Relaxed structures: Pm-3m KMgF3(100) on P4/nmm LaCuOS(001)

1 cell of KMgF3(100) on 1 of LaCuOS(001), with [001] along [100]; the film is strained by +0.4% and +0.4% in the plane and +0.0% along its normal. The learned potential PET-MAD placed the film on the substrate, for up to three pairs of terminations. DFT then relaxed up to 6 Å on each side of the interface, with the rest of the substrate held and the rest of the film rigid, and the same atoms of each slab alone.

The interface (6 Cu, 15 F, 5 K, 6 La, 5 Mg, 6 O and 6 S atoms), relaxed in r2SCAN+rVV10:
49
Lattice="3.9645 0 0 0 3.9645 0 0 0 57.6" pbc="T T F"
Cu 3.958 3.955 6.577
S 0.002 1.972 7.362
La 1.985 0.001 9.114
O 0.003 0 10.353
O 1.984 1.983 10.371
La 0.002 1.982 11.632
S 1.982 0 13.225
Cu 0 0 14.573
Cu 1.982 1.982 14.573
S 0 1.982 15.92
La 1.982 0 17.539
O 0 0 18.805
O 1.982 1.982 18.805
La 0 1.982 20.071
S 1.982 0 21.689
Cu 0 0 23.037
Cu 1.982 1.982 23.037
S 0 1.982 24.384
La 1.984 0.003 25.999
O 0.001 0.003 27.257
O 1.984 1.986 27.275
La 0.002 1.986 28.529
S 1.984 0.01 30.264
Cu 1.987 1.992 31.127
K 0.012 0.015 33.16
F 1.996 1.997 33.214
F 1.996 0.016 35.179
F 0.014 1.999 35.174
Mg 1.996 1.998 35.185
K 0.015 0.017 37.157
F 1.997 1.999 37.162
F 1.997 0.018 39.142
F 0.015 2 39.142
Mg 1.997 2 39.142
K 0.015 0.018 41.117
F 1.997 2 41.117
F 1.997 0.018 43.092
F 0.015 2 43.092
Mg 1.997 2 43.092
K 0.015 0.018 45.067
F 1.997 2 45.067
Mg 1.998 2.002 47.042
F 1.994 0.018 47.05
F 0.014 2 47.052
F 1.995 2 49.02
K 0.013 0.017 49.078
Mg 1.994 2 50.955
F 1.991 0.017 51.069
F 0.012 2 51.065

The strained slab of Pm-3m KMgF3(100) alone (15 F, 5 K and 5 Mg atoms), relaxed in r2SCAN+rVV10:
25
Lattice="3.9645 0 0 0 3.9645 0 0 0 32" pbc="T T F"
K 0.017 0.023 7.146
F 1.998 2.006 7.064
Mg 1.999 2.006 9.034
F 1.999 0.024 9.059
F 0.017 2.006 9.059
K 0.018 0.023 11.04
F 2 2.006 11.027
F 2.001 0.024 13.01
F 0.018 2.006 13.01
Mg 2.001 2.006 13.01
K 0.018 0.024 14.985
F 2.001 2.006 14.985
F 2.001 0.024 16.96
F 0.018 2.006 16.96
Mg 2.001 2.006 16.96
K 0.018 0.024 18.935
F 2.001 2.006 18.935
F 1.998 0.025 20.919
F 0.018 2.007 20.92
Mg 2.001 2.009 20.91
K 0.016 0.024 22.946
F 1.998 2.007 22.888
Mg 1.998 2.006 24.823
F 1.994 0.024 24.937
F 0.015 2.007 24.933

The interface (6 Cu, 15 F, 5 K, 6 La, 5 Mg, 6 O and 6 S atoms), relaxed in r2SCAN+rVV10:
49
Lattice="3.9645 0 0 0 3.9645 0 0 0 57.6" pbc="T T F"
Cu 3.958 3.955 6.589
S 0.002 1.972 7.374
La 1.985 0.001 9.126
O 0.003 0 10.365
O 1.984 1.983 10.383
La 0.002 1.982 11.644
S 1.982 0 13.237
Cu 0 0 14.585
Cu 1.982 1.982 14.585
S 0 1.982 15.932
La 1.982 0 17.551
O 0 0 18.817
O 1.982 1.982 18.817
La 0 1.982 20.083
S 1.982 0 21.701
Cu 0 0 23.049
Cu 1.982 1.982 23.049
S 0 1.982 24.396
La 1.981 3.963 26.011
O 1.981 1.982 27.288
O 3.963 3.964 27.268
La 3.963 1.982 28.542
S 1.979 0.003 30.276
Cu 1.981 1.986 31.088
Mg 1.971 0.004 33.24
F 1.971 1.987 33.222
F 3.953 0.004 33.265
F 1.971 0.005 35.207
K 3.954 1.984 35.194
Mg 1.971 0.005 37.187
F 3.953 0.005 37.185
F 1.971 1.987 37.182
F 1.971 0.005 39.165
K 3.954 1.987 39.165
Mg 1.971 0.005 41.14
F 3.954 0.005 41.14
F 1.971 1.987 41.14
F 1.971 0.005 43.115
K 3.954 1.987 43.115
Mg 1.971 0.005 45.09
F 3.954 0.005 45.09
F 1.971 1.987 45.09
F 1.97 0.005 47.072
K 3.951 1.983 47.059
F 3.952 0.005 49.044
F 1.971 1.987 49.044
Mg 1.968 0.004 49.06
F 1.968 0.005 51.035
K 3.953 1.986 50.956

The strained slab of Pm-3m KMgF3(100) alone (15 F, 5 K and 5 Mg atoms), relaxed in r2SCAN+rVV10:
25
Lattice="3.9645 0 0 0 3.9645 0 0 0 32" pbc="T T F"
F 3.95 0.006 7.068
F 1.966 1.988 7.066
Mg 1.968 0.006 7.176
F 1.969 0.006 9.111
K 3.952 1.988 9.055
Mg 1.971 0.007 11.087
F 3.953 0.006 11.079
F 1.969 1.988 11.08
F 1.972 0.006 13.063
K 3.954 1.988 13.063
Mg 1.972 0.006 15.038
F 3.954 0.006 15.038
F 1.972 1.988 15.038
F 1.972 0.006 17.013
K 3.954 1.988 17.013
Mg 1.972 0.006 18.988
F 3.954 0.006 18.988
F 1.972 1.988 18.988
F 1.97 0.006 20.97
K 3.951 1.984 20.957
F 3.952 0.005 22.943
F 1.971 1.988 22.943
Mg 1.968 0.005 22.959
F 1.969 0.006 24.934
K 3.953 1.986 24.854
